Relaxed structures: P4/nmm BaZrN2(001) on Fd-3m ZnAl2O4(100)

2 cells of BaZrN2(001) on 1 of ZnAl2O4(100), with [1-10] along [011]; the film is strained by −3.2% and −3.2% in the plane and +4.0% along its normal. The learned potential PET-MAD placed the film on the substrate, for up to three pairs of terminations. DFT then relaxed up to 6 Å on each side of the interface, with the rest of the substrate held and the rest of the film rigid, and the same atoms of each slab alone.

The interface (18 Al, 12 Ba, 24 N, 36 O, 9 Zn and 12 Zr atoms), relaxed in r2SCAN+rVV10:
111
Lattice="5.7 0 0 0 5.7 0 0 0 57.6" pbc="T T F"
O 1.222 3.282 6.694
O 4.199 5.044 7.186
Al 5.586 4.091 7.275
Zn 2.373 2.898 8.082
Al 4.188 5.674 8.908
O 5.65 1.139 8.988
O 0.074 4.367 9.049
O 2.756 1.27 9.115
Al 1.321 0.015 9.335
O 2.735 4.435 9.275
Zn 5.686 2.701 10.117
O 4.08 0.008 10.978
O 1.575 0.033 11.122
Al 2.866 1.433 11.14
Al 2.852 4.278 11.14
O 1.579 2.838 11.248
O 4.114 2.848 11.24
Zn 5.621 0 12.154
O 2.85 1.587 13.039
O 2.85 4.113 13.039
Al 1.425 2.85 13.154
Al 4.275 2.85 13.154
O 0 1.587 13.268
O 0 4.113 13.268
Zn 2.85 0 14.161
O 1.263 2.85 15.054
O 4.437 2.85 15.054
Al 0 1.425 15.169
Al 0 4.275 15.169
O 1.263 0 15.283
O 4.437 0 15.283
Zn 2.85 2.85 16.177
O 0 1.263 17.07
O 0 4.437 17.07
Al 1.425 0 17.184
Al 4.275 0 17.184
O 2.85 1.263 17.299
O 2.85 4.437 17.299
Zn 0 2.85 18.192
O 1.587 0 19.085
O 4.113 0 19.085
Al 2.85 1.425 19.199
Al 2.85 4.275 19.199
O 1.587 2.85 19.314
O 4.113 2.85 19.314
Zn 5.698 5.629 20.195
O 2.856 1.572 21.115
O 2.853 4.114 21.115
O 5.695 1.58 21.222
Al 1.429 2.857 21.213
Al 4.276 2.858 21.206
O 5.697 4.09 21.371
Zn 2.88 5.657 22.302
Al 0.013 1.31 23.01
O 1.269 2.749 23.1
O 4.458 2.772 23.157
O 1.248 0.009 23.39
O 4.495 0.015 23.354
Al 0.006 4.249 23.394
Zn 2.896 2.218 24.063
O 0.274 4.217 25.193
O 2.39 1.183 25.481
Al 1.294 5.554 25.609
Ba 4.112 5.54 27.121
Ba 1.184 2.717 27.292
N 1.204 5.534 27.478
N 4.04 2.802 27.671
Zr 4.056 2.735 29.608
Zr 1.22 5.567 29.562
N 5.51 1.28 30.339
N 2.621 1.282 30.375
N 2.619 4.167 30.394
N 5.507 4.165 30.388
Zr 1.212 2.72 31.161
Zr 4.068 5.578 31.156
N 1.215 2.722 33.168
N 4.065 5.572 33.168
Ba 4.067 2.725 33.429
Ba 1.217 5.575 33.429
Ba 1.216 2.725 36.006
Ba 4.066 5.575 36.006
N 4.064 2.721 36.266
N 1.214 5.571 36.266
Zr 4.065 2.722 38.279
Zr 1.215 5.572 38.279
N 2.64 1.297 39.067
N 5.49 1.296 39.064
N 2.64 4.146 39.064
N 5.49 4.147 39.067
Zr 1.215 2.723 39.855
Zr 4.065 5.573 39.855
N 1.215 2.722 41.867
N 4.065 5.572 41.867
Ba 4.067 2.725 42.128
Ba 1.217 5.575 42.128
Ba 1.216 2.725 44.705
Ba 4.066 5.575 44.705
N 4.064 2.721 44.965
N 1.214 5.571 44.965
Zr 4.067 2.72 46.976
Zr 1.217 5.57 46.976
N 2.641 1.294 47.747
N 5.494 1.293 47.748
N 2.644 4.143 47.748
N 5.491 4.144 47.747
Zr 1.217 2.72 48.545
Zr 4.067 5.571 48.545
N 1.216 2.713 50.541
N 4.066 5.563 50.541
Ba 4.076 2.727 51.004
Ba 1.226 5.577 51.004

The strained slab of P4/nmm BaZrN2(001) alone (12 Ba, 24 N and 12 Zr atoms), relaxed in r2SCAN+rVV10:
48
Lattice="5.7 0 0 0 5.7 0 0 0 38.4" pbc="T T F"
Ba 1.24 2.722 7.364
Ba 4.089 5.572 7.364
N 4.085 2.722 7.715
N 1.236 5.571 7.715
Zr 4.087 2.722 9.714
Zr 1.237 5.572 9.714
N 2.661 1.297 10.505
N 5.511 1.297 10.505
N 2.661 4.147 10.505
N 5.511 4.147 10.505
Zr 1.236 2.722 11.29
Zr 4.086 5.572 11.29
N 1.235 2.721 13.301
N 4.085 5.571 13.301
Ba 4.087 2.724 13.562
Ba 1.236 5.574 13.562
Ba 1.236 2.724 16.139
Ba 4.086 5.574 16.139
N 4.084 2.719 16.399
N 1.234 5.569 16.399
Zr 4.085 2.72 18.411
Zr 1.234 5.57 18.411
N 2.66 1.296 19.2
N 5.51 1.295 19.197
N 2.66 4.145 19.197
N 5.51 4.146 19.2
Zr 1.234 2.721 19.988
Zr 4.085 5.571 19.988
N 1.235 2.721 22
N 4.085 5.571 22
Ba 4.087 2.724 22.261
Ba 1.236 5.574 22.261
Ba 1.236 2.724 24.838
Ba 4.086 5.574 24.838
N 4.084 2.719 25.098
N 1.234 5.569 25.098
Zr 4.087 2.719 27.109
Zr 1.236 5.569 27.109
N 2.661 1.292 27.88
N 5.513 1.292 27.881
N 2.663 4.142 27.881
N 5.511 4.142 27.88
Zr 1.236 2.719 28.678
Zr 4.086 5.569 28.678
N 1.236 2.711 30.674
N 4.086 5.561 30.674
Ba 4.096 2.725 31.137
Ba 1.246 5.575 31.137

The interface (18 Al, 12 Ba, 24 N, 36 O, 9 Zn and 12 Zr atoms), relaxed in r2SCAN+rVV10:
111
Lattice="5.7 0 0 0 5.7 0 0 0 57.6" pbc="T T F"
O 1.256 3.025 6.753
O 4.095 4.468 7.262
Al 5.627 3.745 7.429
Zn 2.728 3.066 7.894
O 5.605 1.133 8.931
Al 4.187 5.597 8.99
O 2.794 1.261 9.074
O 0.087 4.39 9.087
Al 1.339 0.062 9.301
O 2.712 4.457 9.318
Zn 5.699 2.673 10.138
O 4.083 0.008 10.994
O 1.557 0.072 11.105
Al 2.865 1.448 11.119
O 4.112 2.855 11.246
Al 2.824 4.289 11.156
O 1.567 2.847 11.264
Zn 5.629 0.003 12.165
O 2.85 1.587 13.046
O 2.85 4.113 13.046
Al 1.425 2.85 13.161
Al 4.275 2.85 13.161
O 0 1.587 13.275
O 0 4.113 13.275
Zn 2.85 0 14.168
O 1.263 2.85 15.061
O 4.437 2.85 15.061
Al 0 1.425 15.176
Al 0 4.275 15.176
O 1.263 0 15.29
O 4.437 0 15.29
Zn 2.85 2.85 16.183
O 0 1.263 17.077
O 0 4.437 17.077
Al 1.425 0 17.191
Al 4.275 0 17.191
O 2.85 1.263 17.306
O 2.85 4.437 17.306
Zn 0 2.85 18.199
O 1.587 0 19.092
O 4.113 0 19.092
Al 2.85 1.425 19.206
Al 2.85 4.275 19.206
O 1.587 2.85 19.321
O 4.113 2.85 19.321
Zn 5.697 0 20.177
O 2.847 1.565 21.139
O 2.847 4.135 21.139
Al 1.45 2.85 21.221
Al 4.265 2.85 21.207
O 0.029 1.59 21.269
O 0.029 4.11 21.269
Zn 2.818 0 22.435
Al 5.672 1.388 23.103
O 1.21 2.85 23.134
O 4.486 2.85 23.092
Al 5.672 4.312 23.102
O 4.533 0 23.233
O 1.169 0 23.637
Zn 2.909 2.85 24.232
O 2.858 1.396 25.35
O 2.858 4.304 25.35
Al 1.915 0 25.516
Ba 4.464 0 27.099
N 1.397 0 27.315
Ba 1.799 2.85 27.289
N 4.721 2.85 27.587
Zr 1.571 0 29.417
Zr 4.534 2.85 29.497
N 3.022 1.404 30.155
N 3.022 4.297 30.154
N 0.222 1.401 30.329
N 0.221 4.3 30.329
Zr 4.447 0 31.029
Zr 1.647 2.85 31.035
N 1.621 2.849 33.041
N 4.471 5.699 33.041
Ba 1.622 0.002 33.302
Ba 4.472 2.852 33.302
Ba 4.472 0.002 35.879
Ba 1.622 2.852 35.879
N 4.47 2.848 36.139
N 1.62 5.698 36.139
Zr 4.471 2.848 38.151
Zr 1.62 5.698 38.151
N 0.196 1.423 38.937
N 3.046 1.424 38.94
N 0.196 4.274 38.94
N 3.046 4.273 38.937
Zr 1.62 2.849 39.728
Zr 4.471 5.699 39.728
N 1.621 2.849 41.739
N 4.471 5.699 41.739
Ba 1.622 0.002 42.001
Ba 4.472 2.852 42.001
Ba 4.472 0.002 44.577
Ba 1.622 2.852 44.577
N 4.47 2.848 44.837
N 1.62 5.698 44.837
Zr 4.473 2.847 46.849
Zr 1.622 5.697 46.849
N 0.199 1.42 47.62
N 3.047 1.42 47.62
N 0.197 4.27 47.62
N 3.049 4.27 47.62
Zr 1.622 2.847 48.418
Zr 4.472 5.697 48.418
N 1.622 2.84 50.413
N 4.472 5.69 50.413
Ba 1.631 0.003 50.877
Ba 4.481 2.853 50.877
